Relaxed crystal structures

YTa3O9 (P21/m), relaxed in r2SCANh:
{"group": "P2_1/m", "cell": {"a": 5.254, "b": 7.434, "c": 8.202, "beta": 92.46}, "sites": [["Y", "2e", 0.034, 0.25, 0.4353], ["Ta", "2a", 0, 0, 0], ["Ta", "4f", 0.4724, 0.0075, 0.6978], ["O", "2e", 0.0989, 0.25, 0.9791], ["O", "2e", 0.3366, 0.25, 0.6546], ["O", "2e", 0.4233, 0.25, 0.3129], ["O", "4f", 0.1483, 0.5638, 0.7844], ["O", "4f", 0.2592, 0.5425, 0.4672], ["O", "4f", 0.3251, 0.5557, 0.1198]]}

Y4BiTa11O36 (P-1), relaxed in r2SCANh:
{"group": "P-1", "cell": {"a": 10.512, "b": 7.449, "c": 8.243, "alpha": 90.11, "beta": 92.48, "gamma": 90.02}, "sites": [["Bi", "1a", 0, 0, 0], ["Ta", "1d", 0.5, 0, 0], ["Ta", "1c", 0, 0.5, 0], ["Ta", "1e", 0.5, 0.5, 0], ["Y", "2i", 0.0177, 0.2496, 0.4376], ["Y", "2i", 0.5168, 0.252, 0.435], ["Ta", "2i", 0.2379, 0.0077, 0.6959], ["Ta", "2i", 0.7341, 0.0074, 0.696], ["Ta", "2i", 0.2364, 0.4936, 0.6979], ["Ta", "2i", 0.7363, 0.4925, 0.6972], ["O", "2i", 0.0584, 0.2562, 0.9776], ["O", "2i", 0.5482, 0.2499, 0.9789], ["O", "2i", 0.1704, 0.2503, 0.6542], ["O", "2i", 0.6676, 0.2507, 0.6535], ["O", "2i", 0.2117, 0.2495, 0.3128], ["O", "2i", 0.7101, 0.2501, 0.3136], ["O", "2i", 0.0753, 0.564, 0.7861], ["O", "2i", 0.5751, 0.5631, 0.7854], ["O", "2i", 0.0737, 0.9326, 0.7733], ["O", "2i", 0.5729, 0.9359, 0.7842], ["O", "2i", 0.1297, 0.5422, 0.4681], ["O", "2i", 0.6295, 0.5423, 0.4678], ["O", "2i", 0.131, 0.9575, 0.4672], ["O", "2i", 0.6284, 0.9575, 0.4675], ["O", "2i", 0.1612, 0.5566, 0.1222], ["O", "2i", 0.6622, 0.554, 0.1206], ["O", "2i", 0.1696, 0.9354, 0.1214], ["O", "2i", 0.6631, 0.9457, 0.1199]]}

Y4Ta11ReO36 (P1), relaxed in r2SCANh:
{"group": "P1", "cell": {"a": 10.489, "b": 7.442, "c": 8.189, "alpha": 89.98, "beta": 92.48, "gamma": 90.13}, "sites": [["Re", "1a", 0.2348, 0.003, 0.691], ["Ta", "1a", 0.7364, 0.0067, 0.6954], ["Ta", "1a", 0.2367, 0.4898, 0.7002], ["Ta", "1a", 0.7355, 0.492, 0.6988], ["Ta", "1a", 0.2634, 0.5068, 0.3033], ["Ta", "1a", 0.764, 0.507, 0.3024], ["Ta", "1a", 0.2639, 0.9923, 0.2994], ["Ta", "1a", 0.7639, 0.9922, 0.3004], ["Ta", "1a", 0.0023, 0.0156, -0.0022], ["Ta", "1a", 0.5013, 0.0061, -0.0032], ["Ta", "1a", -0.0017, 0.5145, 0.0008], ["Ta", "1a", 0.4977, 0.507, 0.0016], ["Y", "1a", 0.0178, 0.2516, 0.4383], ["Y", "1a", 0.517, 0.2517, 0.4353], ["Y", "1a", 0.4814, 0.7486, 0.5658], ["Y", "1a", 0.9837, 0.7482, 0.5654], ["O", "1a", 0.0513, 0.2552, 0.9789], ["O", "1a", 0.5487, 0.2495, 0.9781], ["O", "1a", 0.4498, 0.7496, 0.0231], ["O", "1a", 0.9502, 0.7553, 0.0186], ["O", "1a", 0.1672, 0.2508, 0.6562], ["O", "1a", 0.6682, 0.2496, 0.6546], ["O", "1a", 0.3306, 0.7503, 0.3451], ["O", "1a", 0.8315, 0.7507, 0.3448], ["O", "1a", 0.2109, 0.2494, 0.3119], ["O", "1a", 0.7118, 0.2497, 0.3122], ["O", "1a", 0.2916, 0.746, 0.6916], ["O", "1a", 0.7882, 0.75, 0.6871], ["O", "1a", 0.074, 0.5669, 0.7846], ["O", "1a", 0.5738, 0.564, 0.7852], ["O", "1a", 0.0757, 0.9416, 0.7804], ["O", "1a", 0.5734, 0.9363, 0.783], ["O", "1a", 0.4247, 0.0645, 0.2133], ["O", "1a", 0.926, 0.0662, 0.2137], ["O", "1a", 0.4262, 0.4357, 0.2173], ["O", "1a", 0.9264, 0.4389, 0.2157], ["O", "1a", 0.1293, 0.5415, 0.4677], ["O", "1a", 0.6294, 0.5417, 0.4676], ["O", "1a", 0.1305, 0.9579, 0.4687], ["O", "1a", 0.629, 0.9581, 0.4657], ["O", "1a", 0.368, 0.0427, 0.5318], ["O", "1a", 0.8704, 0.0422, 0.5312], ["O", "1a", 0.3707, 0.4575, 0.5332], ["O", "1a", 0.8704, 0.4582, 0.5335], ["O", "1a", 0.1628, 0.558, 0.1205], ["O", "1a", 0.6629, 0.5547, 0.1196], ["O", "1a", 0.1629, 0.945, 0.1166], ["O", "1a", 0.6618, 0.944, 0.1176], ["O", "1a", 0.3364, 0.0479, 0.8702], ["O", "1a", 0.8382, 0.0572, 0.8777], ["O", "1a", 0.3375, 0.4394, 0.8835], ["O", "1a", 0.8377, 0.4449, 0.8809]]}

Y3Ta9O26F (P21/m), relaxed in r2SCANh:
{"group": "P2_1/m", "cell": {"a": 8.199, "b": 7.488, "c": 15.712, "beta": 92.31}, "sites": [["Y", "2e", 0.4353, 0.25, 0.3446], ["Y", "2e", 0.436, 0.25, 0.0118], ["Y", "2e", 0.4374, 0.25, 0.6787], ["Ta", "2a", 0, 0, 0], ["Ta", "4f", 0.0035, 0.5105, 0.6637], ["Ta", "4f", 0.3014, 0.5071, 0.1762], ["Ta", "4f", 0.3031, 0.5068, 0.8427], ["Ta", "4f", 0.3033, 0.5079, 0.5091], ["O", "2e", 0.3109, 0.25, 0.4745], ["O", "2e", 0.3123, 0.25, 0.1423], ["O", "2e", 0.3142, 0.25, 0.8071], ["O", "2e", 0.6555, 0.25, 0.1136], ["O", "2e", 0.6565, 0.25, 0.4438], ["O", "2e", 0.6588, 0.25, 0.7788], ["O", "2e", 0.971, 0.25, 0.3667], ["O", "2e", 0.9788, 0.25, 0.0316], ["O", "4f", 0.1183, 0.5541, 0.1091], ["O", "4f", 0.1203, 0.5563, 0.4416], ["O", "4f", 0.1218, 0.553, 0.7746], ["O", "4f", 0.212, 0.0634, 0.2848], ["O", "4f", 0.2143, 0.0682, 0.6184], ["O", "4f", 0.2166, 0.0635, 0.9512], ["O", "4f", 0.4654, 0.542, 0.0863], ["O", "4f", 0.4669, 0.5421, 0.4197], ["O", "4f", 0.4697, 0.5409, 0.7524], ["F", "2e", 0.9763, 0.25, 0.7076]]}

Y4AuTa11O36 (P-1), relaxed in r2SCANh:
{"group": "P-1", "cell": {"a": 10.512, "b": 7.43, "c": 8.166, "alpha": 89.96, "beta": 92.4, "gamma": 89.94}, "sites": [["Au", "1a", 0, 0, 0], ["Ta", "1d", 0.5, 0, 0], ["Ta", "1c", 0, 0.5, 0], ["Ta", "1e", 0.5, 0.5, 0], ["Y", "2i", 0.018, 0.2515, 0.4358], ["Y", "2i", 0.517, 0.2498, 0.4355], ["Ta", "2i", 0.2353, 0.0088, 0.7], ["Ta", "2i", 0.7378, 0.0076, 0.6979], ["Ta", "2i", 0.2365, 0.4938, 0.6984], ["Ta", "2i", 0.7361, 0.4927, 0.6985], ["O", "2i", 0.0524, 0.2534, 0.9785], ["O", "2i", 0.5499, 0.2497, 0.9791], ["O", "2i", 0.1693, 0.2509, 0.6544], ["O", "2i", 0.669, 0.2496, 0.6557], ["O", "2i", 0.2116, 0.2499, 0.313], ["O", "2i", 0.7115, 0.2488, 0.3111], ["O", "2i", 0.074, 0.5632, 0.7828], ["O", "2i", 0.5735, 0.5646, 0.7837], ["O", "2i", 0.0707, 0.9362, 0.7845], ["O", "2i", 0.5747, 0.9373, 0.7841], ["O", "2i", 0.1298, 0.5429, 0.4666], ["O", "2i", 0.6292, 0.5418, 0.4669], ["O", "2i", 0.1294, 0.9567, 0.4709], ["O", "2i", 0.6312, 0.9573, 0.4678], ["O", "2i", 0.1639, 0.5555, 0.118], ["O", "2i", 0.6624, 0.5563, 0.1189], ["O", "2i", 0.1591, 0.945, 0.1204], ["O", "2i", 0.6631, 0.9426, 0.1183]]}

Y4Ta12O35Se (Cm), relaxed in r2SCANh:
{"group": "Cm", "cell": {"a": 10.471, "b": 15.083, "c": 8.233, "beta": 92.32}, "sites": [["Se", "2a", 0.1274, 0, 0.9681], ["Y", "2a", 0.0168, 0, 0.4261], ["Y", "2a", 0.516, 0, 0.4395], ["Y", "4b", 0.4815, 0.2466, 0.5647], ["Ta", "4b", 0.9956, 0.1376, 0.004], ["Ta", "4b", 0.5026, 0.1209, -0.0009], ["Ta", "4b", 0.2275, 0.1205, 0.6986], ["Ta", "4b", 0.7404, 0.1215, 0.6968], ["Ta", "4b", 0.2643, 0.1299, 0.3055], ["Ta", "4b", 0.7629, 0.1288, 0.3041], ["O", "2a", 0.554, 0, 0.9803], ["O", "4b", 0.4471, 0.2448, 0.0233], ["O", "2a", 0.1712, 0, 0.6312], ["O", "2a", 0.6741, 0, 0.6557], ["O", "4b", 0.332, 0.2512, 0.3442], ["O", "2a", 0.2153, 0, 0.3132], ["O", "2a", 0.7134, 0, 0.3135], ["O", "4b", 0.2862, 0.2504, 0.6844], ["O", "4b", 0.0708, 0.1681, 0.7798], ["O", "4b", 0.5803, 0.1541, 0.788], ["O", "4b", 0.4257, 0.0927, 0.2132], ["O", "4b", 0.9248, 0.0937, 0.2088], ["O", "4b", 0.1292, 0.1468, 0.469], ["O", "4b", 0.6295, 0.1441, 0.4682], ["O", "4b", 0.3692, 0.1064, 0.5322], ["O", "4b", 0.8724, 0.104, 0.5289], ["O", "4b", 0.1587, 0.1638, 0.1329], ["O", "4b", 0.6641, 0.1516, 0.1198], ["O", "4b", 0.3476, 0.102, 0.867], ["O", "4b", 0.8446, 0.097, 0.8785]]}

Y4Ta12O35S (Cm), relaxed in r2SCANh:
{"group": "Cm", "cell": {"a": 10.472, "b": 15.049, "c": 8.224, "beta": 92.44}, "sites": [["S", "2a", 0.1083, 0, 0.971], ["Y", "2a", 0.0178, 0, 0.4287], ["Y", "2a", 0.5162, 0, 0.4379], ["Y", "4b", 0.4824, 0.248, 0.5644], ["Ta", "4b", 0.9968, 0.1354, 0.0037], ["Ta", "4b", 0.5016, 0.1215, 0.9986], ["Ta", "4b", 0.231, 0.1214, 0.6972], ["Ta", "4b", 0.7393, 0.1213, 0.697], ["Ta", "4b", 0.2644, 0.1297, 0.3036], ["Ta", "4b", 0.763, 0.1288, 0.3038], ["O", "2a", 0.553, 0, 0.979], ["O", "4b", 0.4473, 0.2452, 0.0217], ["O", "2a", 0.1714, 0, 0.6404], ["O", "2a", 0.6727, 0, 0.6555], ["O", "4b", 0.332, 0.251, 0.3447], ["O", "2a", 0.215, 0, 0.312], ["O", "2a", 0.7131, 0, 0.3137], ["O", "4b", 0.2873, 0.2504, 0.685], ["O", "4b", 0.0727, 0.1654, 0.7808], ["O", "4b", 0.5778, 0.1545, 0.7865], ["O", "4b", 0.426, 0.0926, 0.2136], ["O", "4b", 0.9251, 0.0942, 0.211], ["O", "4b", 0.1293, 0.1461, 0.4676], ["O", "4b", 0.6295, 0.1448, 0.468], ["O", "4b", 0.3701, 0.1061, 0.5323], ["O", "4b", 0.872, 0.1038, 0.5304], ["O", "4b", 0.1602, 0.1631, 0.1297], ["O", "4b", 0.6633, 0.1514, 0.1198], ["O", "4b", 0.3426, 0.0993, 0.8722], ["O", "4b", 0.8423, 0.0976, 0.8796]]}

Y4Ta12O35Se (P1), no spin, relaxed in r2SCANh:
{"group": "P1", "cell": {"a": 10.598, "b": 7.459, "c": 8.239, "alpha": 90.45, "beta": 91.8, "gamma": 89.61}, "sites": [["Ta", "1a", 0.2348, 0.003, 0.691], ["Ta", "1a", 0.7457, 0.0102, 0.7105], ["Ta", "1a", 0.2451, 0.4924, 0.7003], ["Ta", "1a", 0.747, 0.4954, 0.7049], ["Ta", "1a", 0.2737, 0.5102, 0.3053], ["Ta", "1a", 0.7728, 0.5092, 0.3105], ["Ta", "1a", 0.2772, 0.9964, 0.3034], ["Ta", "1a", 0.7777, 0.9965, 0.3219], ["Ta", "1a", 0.0052, -0.0186, 0.0092], ["Ta", "1a", 0.5252, -0.0176, 0.0217], ["Ta", "1a", 0.0095, 0.4868, 0.0049], ["Ta", "1a", 0.5163, 0.4888, 0.0063], ["Y", "1a", 0.0273, 0.2532, 0.438], ["Y", "1a", 0.527, 0.2493, 0.4477], ["Y", "1a", 0.4912, 0.7527, 0.5718], ["Y", "1a", 0.9904, 0.7478, 0.5711], ["O", "1a", 0.0493, 0.2428, 0.9878], ["O", "1a", 0.568, 0.2508, 0.9921], ["O", "1a", 0.468, 0.7508, 0.038], ["O", "1a", 0.9534, 0.7434, 0.0276], ["O", "1a", 0.1732, 0.2559, 0.653], ["O", "1a", 0.6794, 0.252, 0.6658], ["O", "1a", 0.3389, 0.7508, 0.3501], ["O", "1a", 0.8406, 0.75, 0.357], ["O", "1a", 0.2238, 0.2495, 0.3181], ["O", "1a", 0.7207, 0.2516, 0.3255], ["O", "1a", 0.2945, 0.7543, 0.6893], ["O", "1a", 0.7981, 0.7521, 0.6958], ["O", "1a", 0.0854, 0.5608, 0.7944], ["O", "1a", 0.5871, 0.5677, 0.7938], ["O", "1a", 0.0738, 0.9299, 0.7875], ["O", "1a", 0.5836, 0.9384, 0.7989], ["O", "1a", 0.45, 0.0562, 0.244], ["O", "1a", 0.9323, 0.0647, 0.2258], ["O", "1a", 0.4336, 0.4363, 0.2177], ["O", "1a", 0.9333, 0.4364, 0.2227], ["O", "1a", 0.1404, 0.5462, 0.4732], ["O", "1a", 0.6395, 0.5449, 0.4773], ["O", "1a", 0.1372, 0.9632, 0.4723], ["O", "1a", 0.6404, 0.9591, 0.4842], ["O", "1a", 0.3759, 0.0409, 0.5394], ["O", "1a", 0.8798, 0.0447, 0.5441], ["O", "1a", 0.3791, 0.4597, 0.5349], ["O", "1a", 0.8803, 0.459, 0.5389], ["O", "1a", 0.1694, 0.5463, 0.126], ["O", "1a", 0.673, 0.5561, 0.1302], ["O", "1a", 0.1541, 0.9274, 0.1493], ["O", "1a", 0.6814, 0.94, 0.1371], ["Se", "1a", 0.3122, 0.1144, 0.9451], ["O", "1a", 0.8431, 0.0511, 0.894], ["O", "1a", 0.3555, 0.4708, 0.8766], ["O", "1a", 0.8477, 0.4452, 0.884]]}

Y3Ta12NbO36 (P1), no spin, relaxed in r2SCANh:
{"group": "P1", "cell": {"a": 10.361, "b": 7.395, "c": 8.23, "alpha": 90.03, "beta": 93.09, "gamma": 89.44}, "sites": [["Ta", "1a", 0.2348, 0.003, 0.691], ["Ta", "1a", 0.7404, -0.0045, 0.6918], ["Ta", "1a", 0.2408, 0.4781, 0.6965], ["Ta", "1a", 0.7379, 0.4826, 0.6962], ["Ta", "1a", 0.2635, 0.4959, 0.2942], ["Ta", "1a", 0.7844, 0.4614, 0.3159], ["Ta", "1a", 0.2639, 0.9844, 0.2955], ["Ta", "1a", 0.7731, 0.9671, 0.3018], ["Ta", "1a", 0.0049, 0.0063, -0.0058], ["Ta", "1a", 0.5062, -0.0073, -0.0038], ["Ta", "1a", 0.0022, 0.5076, -0.0074], ["Ta", "1a", 0.5146, 0.4959, 0.0106], ["Nb", "1a", 0.0156, 0.2508, 0.4177], ["Y", "1a", 0.5193, 0.2374, 0.4334], ["Y", "1a", 0.4848, 0.7375, 0.5602], ["Y", "1a", 0.9915, 0.7419, 0.5622], ["O", "1a", 0.0571, 0.2436, 0.974], ["O", "1a", 0.5541, 0.237, 0.976], ["O", "1a", 0.4537, 0.7392, 0.0204], ["O", "1a", 0.9488, 0.7457, 0.0223], ["O", "1a", 0.1593, 0.2433, 0.6446], ["O", "1a", 0.6711, 0.2388, 0.6523], ["O", "1a", 0.3272, 0.7393, 0.345], ["O", "1a", 0.8415, 0.7292, 0.3467], ["O", "1a", 0.2015, 0.2413, 0.3017], ["O", "1a", 0.7037, 0.2274, 0.3062], ["O", "1a", 0.2803, 0.7405, 0.6724], ["O", "1a", 0.7985, 0.738, 0.683], ["O", "1a", 0.077, 0.559, 0.7815], ["O", "1a", 0.581, 0.5568, 0.7874], ["O", "1a", 0.074, 0.9289, 0.7812], ["O", "1a", 0.5783, 0.9244, 0.7802], ["O", "1a", 0.4261, 0.0538, 0.2107], ["O", "1a", 0.9332, 0.0633, 0.2179], ["O", "1a", 0.4283, 0.4228, 0.2151], ["O", "1a", 0.9498, 0.4233, 0.2162], ["O", "1a", 0.1224, 0.5173, 0.4553], ["O", "1a", 0.6373, 0.5294, 0.4704], ["O", "1a", 0.1224, 0.9659, 0.457], ["O", "1a", 0.6344, 0.9404, 0.4649], ["O", "1a", 0.3708, 0.0327, 0.5272], ["O", "1a", 0.877, 0.0405, 0.5263], ["O", "1a", 0.372, 0.4461, 0.5289], ["O", "1a", 0.8858, 0.4333, 0.5375], ["O", "1a", 0.1723, 0.5533, 0.1063], ["O", "1a", 0.6733, 0.5326, 0.1284], ["O", "1a", 0.1668, 0.9288, 0.111], ["O", "1a", 0.6686, 0.9263, 0.1177], ["O", "1a", 0.3395, 0.0455, 0.872], ["O", "1a", 0.8373, 0.0496, 0.8787], ["O", "1a", 0.3454, 0.4348, 0.8739], ["O", "1a", 0.8403, 0.4316, 0.8813]]}

Y4Ta12O35S (Pm), relaxed in r2SCANh:
{"group": "Pm", "cell": {"a": 10.479, "b": 7.51, "c": 8.232, "beta": 92.45}, "sites": [["S", "1a", 0.1178, 0, 0.9745], ["Y", "1a", 0.019, 0, 0.4301], ["Y", "1a", 0.5147, 0, 0.437], ["Y", "1b", 0.4814, 0.5, 0.569], ["Y", "1b", 0.9836, 0.5, 0.5612], ["Ta", "2c", 0.997, 0.2597, 0.0012], ["Ta", "2c", 0.501, 0.2498, 1.0009], ["Ta", "2c", 0.2323, 0.2433, 0.697], ["Ta", "2c", 0.7379, 0.2425, 0.6962], ["Ta", "2c", 0.2645, 0.2603, 0.3038], ["Ta", "2c", 0.7628, 0.2569, 0.3036], ["O", "1a", 0.5477, 0, 0.9791], ["O", "1b", 0.4563, 0.5, 0.0211], ["O", "1b", 0.9442, 0.5, 0.0207], ["O", "1a", 0.1714, 0, 0.642], ["O", "1a", 0.672, 0, 0.6548], ["O", "1b", 0.3348, 0.5, 0.3466], ["O", "1b", 0.8297, 0.5, 0.3423], ["O", "1a", 0.2168, 0, 0.3133], ["O", "1a", 0.711, 0, 0.3139], ["O", "1b", 0.2843, 0.5, 0.6824], ["O", "1b", 0.7905, 0.5, 0.687], ["O", "2c", 0.0715, 0.3237, 0.7807], ["O", "2c", 0.5789, 0.3135, 0.7852], ["O", "2c", 0.4265, 0.1876, 0.214], ["O", "2c", 0.9244, 0.1851, 0.2102], ["O", "2c", 0.1291, 0.291, 0.4669], ["O", "2c", 0.6301, 0.2917, 0.4688], ["O", "2c", 0.3707, 0.2113, 0.5332], ["O", "2c", 0.8717, 0.2082, 0.5293], ["O", "2c", 0.1585, 0.3226, 0.1306], ["O", "2c", 0.6655, 0.3036, 0.1188], ["O", "2c", 0.3426, 0.2046, 0.8735], ["O", "2c", 0.8425, 0.1893, 0.8774]]}

Y4Ta12O35S (Cm), relaxed in r2SCANh:
{"group": "Cm", "cell": {"a": 10.472, "b": 15.043, "c": 9.938, "beta": 124.21}, "sites": [["S", "2a", 0.0949, 0, 0.9713], ["Y", "2a", 0.2378, 0, 0.4376], ["Y", "2a", 0.7298, 0, 0.4297], ["Y", "4b", 0.2648, 0.2472, 0.5647], ["Ta", "4b", 0.9979, 0.1349, 0.0047], ["Ta", "4b", 0.5017, 0.1219, 0.9979], ["Ta", "4b", 0.0795, 0.1211, 0.6981], ["Ta", "4b", 0.5879, 0.1216, 0.6963], ["Ta", "4b", 0.4152, 0.1298, 0.3024], ["Ta", "4b", 0.916, 0.1287, 0.3054], ["O", "2a", 0.5423, 0, 0.9788], ["O", "4b", 0.4582, 0.2455, 0.0214], ["O", "2a", 0.9897, 0, 0.6391], ["O", "2a", 0.5022, 0, 0.6566], ["O", "4b", 0.5045, 0.2503, 0.3449], ["O", "2a", 0.3723, 0, 0.3152], ["O", "2a", 0.8684, 0, 0.3108], ["O", "4b", 0.1299, 0.2499, 0.6851], ["O", "4b", 0.9629, 0.1651, 0.7808], ["O", "4b", 0.4711, 0.1548, 0.7862], ["O", "4b", 0.5304, 0.0924, 0.2115], ["O", "4b", 0.0325, 0.0945, 0.2128], ["O", "4b", 0.3651, 0.144, 0.4698], ["O", "4b", 0.8616, 0.1471, 0.466], ["O", "4b", 0.135, 0.1048, 0.5312], ["O", "4b", 0.6386, 0.1051, 0.5315], ["O", "4b", 0.2248, 0.1634, 0.1296], ["O", "4b", 0.7234, 0.1513, 0.1203], ["O", "4b", 0.2786, 0.0994, 0.8716], ["O", "4b", 0.7822, 0.0974, 0.8801]]}

Y3Ta12NbO36 (P1), relaxed in r2SCANh:
{"group": "P1", "cell": {"a": 10.428, "b": 7.42, "c": 8.258, "alpha": 89.93, "beta": 92.16, "gamma": 89.99}, "sites": [["Nb", "1a", 0.0281, 0.2512, 0.461], ["Ta", "1a", 0.2369, 0.0066, 0.7012], ["Ta", "1a", 0.7361, 0.0086, 0.6939], ["Ta", "1a", 0.2378, 0.4926, 0.7015], ["Ta", "1a", 0.7356, 0.492, 0.6946], ["Ta", "1a", 0.2597, 0.5072, 0.3019], ["Ta", "1a", 0.7673, 0.5043, 0.3022], ["Ta", "1a", 0.2598, 0.9942, 0.3015], ["Ta", "1a", 0.7664, 0.995, 0.3022], ["Ta", "1a", -0.0035, -0.01, -0.001], ["Ta", "1a", 0.503, 0.0072, 0.0006], ["Ta", "1a", 0.0004, 0.4871, -0.0028], ["Ta", "1a", 0.5003, 0.5091, 0.003], ["Y", "1a", 0.5154, 0.2502, 0.4355], ["Y", "1a", 0.483, 0.7503, 0.5624], ["Y", "1a", 0.9843, 0.7497, 0.5651], ["O", "1a", 0.0524, 0.247, 0.9726], ["O", "1a", 0.5502, 0.2514, 0.9814], ["O", "1a", 0.448, 0.7513, 0.0229], ["O", "1a", 0.9494, 0.7469, 0.017], ["O", "1a", 0.1675, 0.2498, 0.6592], ["O", "1a", 0.6658, 0.2502, 0.654], ["O", "1a", 0.3241, 0.7504, 0.3488], ["O", "1a", 0.833, 0.7495, 0.3471], ["O", "1a", 0.2032, 0.2505, 0.3227], ["O", "1a", 0.7074, 0.2497, 0.3117], ["O", "1a", 0.288, 0.7495, 0.6857], ["O", "1a", 0.7898, 0.75, 0.6824], ["O", "1a", 0.0746, 0.5644, 0.7836], ["O", "1a", 0.575, 0.5655, 0.7866], ["O", "1a", 0.0743, 0.9322, 0.7825], ["O", "1a", 0.5751, 0.9367, 0.7869], ["O", "1a", 0.4217, 0.066, 0.2157], ["O", "1a", 0.9218, 0.062, 0.2046], ["O", "1a", 0.422, 0.4362, 0.2159], ["O", "1a", 0.9229, 0.433, 0.2068], ["O", "1a", 0.124, 0.5325, 0.4693], ["O", "1a", 0.6303, 0.5423, 0.4692], ["O", "1a", 0.1239, 0.968, 0.4689], ["O", "1a", 0.6299, 0.9573, 0.4695], ["O", "1a", 0.3693, 0.0412, 0.5328], ["O", "1a", 0.8739, 0.0513, 0.5283], ["O", "1a", 0.3695, 0.4584, 0.5327], ["O", "1a", 0.8742, 0.449, 0.5292], ["O", "1a", 0.1612, 0.5547, 0.1195], ["O", "1a", 0.6619, 0.5563, 0.1234], ["O", "1a", 0.1617, 0.9446, 0.1194], ["O", "1a", 0.6608, 0.943, 0.1239], ["O", "1a", 0.3374, 0.0558, 0.8814], ["O", "1a", 0.8375, 0.0563, 0.8745], ["O", "1a", 0.3382, 0.4433, 0.8817], ["O", "1a", 0.8369, 0.4428, 0.8753]]}

Y4Ta12O35S (P1), relaxed in r2SCANh:
{"group": "P1", "cell": {"a": 10.556, "b": 9.155, "c": 8.253, "alpha": 91.45, "beta": 91.93, "gamma": 54.52}, "sites": [["S", "1a", 0.2661, 0.1066, 0.9295], ["Ta", "1a", 0.234, 0.0051, 0.6948], ["Ta", "1a", 0.741, 0.0094, 0.7087], ["Ta", "1a", 0.9974, 0.4933, 0.7011], ["Ta", "1a", 0.5001, 0.4941, 0.7049], ["Ta", "1a", 0.0195, 0.5087, 0.307], ["Ta", "1a", 0.5174, 0.5092, 0.3098], ["Ta", "1a", 0.2787, 0.994, 0.3093], ["Ta", "1a", 0.7793, 0.9957, 0.319], ["Ta", "1a", 0.0137, 0.9855, 0.0084], ["Ta", "1a", 0.5293, 0.9838, 0.0189], ["Ta", "1a", 0.7671, 0.4883, 0.0057], ["Ta", "1a", 0.2691, 0.4894, 0.0062], ["Y", "1a", 0.8997, 0.254, 0.4389], ["Y", "1a", 0.4022, 0.2488, 0.4459], ["Y", "1a", 0.6153, 0.7532, 0.5721], ["Y", "1a", 0.1165, 0.7472, 0.5723], ["O", "1a", 0.9308, 0.2471, 0.987], ["O", "1a", 0.4404, 0.2496, 0.9924], ["O", "1a", 0.588, 0.7498, 0.0326], ["O", "1a", 0.0847, 0.7482, 0.0327], ["O", "1a", 0.0446, 0.2551, 0.6545], ["O", "1a", 0.5537, 0.252, 0.6648], ["O", "1a", 0.4641, 0.7501, 0.3547], ["O", "1a", 0.9663, 0.75, 0.3539], ["O", "1a", 0.0981, 0.2503, 0.3198], ["O", "1a", 0.5951, 0.2513, 0.3235], ["O", "1a", 0.4213, 0.7535, 0.6955], ["O", "1a", 0.9178, 0.7528, 0.6901], ["O", "1a", 0.8015, 0.565, 0.7935], ["O", "1a", 0.3046, 0.5642, 0.7945], ["O", "1a", 0.1094, 0.9316, 0.7883], ["O", "1a", 0.6144, 0.9385, 0.7977], ["O", "1a", 0.416, 0.0567, 0.2379], ["O", "1a", 0.9002, 0.0661, 0.2242], ["O", "1a", 0.2167, 0.435, 0.22], ["O", "1a", 0.7141, 0.438, 0.2212], ["O", "1a", 0.8661, 0.5463, 0.4729], ["O", "1a", 0.3676, 0.5435, 0.4778], ["O", "1a", 0.1566, 0.96, 0.473], ["O", "1a", 0.6588, 0.9611, 0.4809], ["O", "1a", 0.3561, 0.0416, 0.5405], ["O", "1a", 0.8574, 0.0444, 0.5419], ["O", "1a", 0.1499, 0.4585, 0.537], ["O", "1a", 0.6502, 0.46, 0.5387], ["O", "1a", 0.8961, 0.5504, 0.1271], ["O", "1a", 0.3926, 0.557, 0.1302], ["O", "1a", 0.193, 0.9386, 0.1417], ["O", "1a", 0.7089, 0.9392, 0.1354], ["O", "1a", 0.8182, 0.053, 0.8913], ["O", "1a", 0.1207, 0.463, 0.8787], ["O", "1a", 0.6233, 0.4498, 0.8856]]}
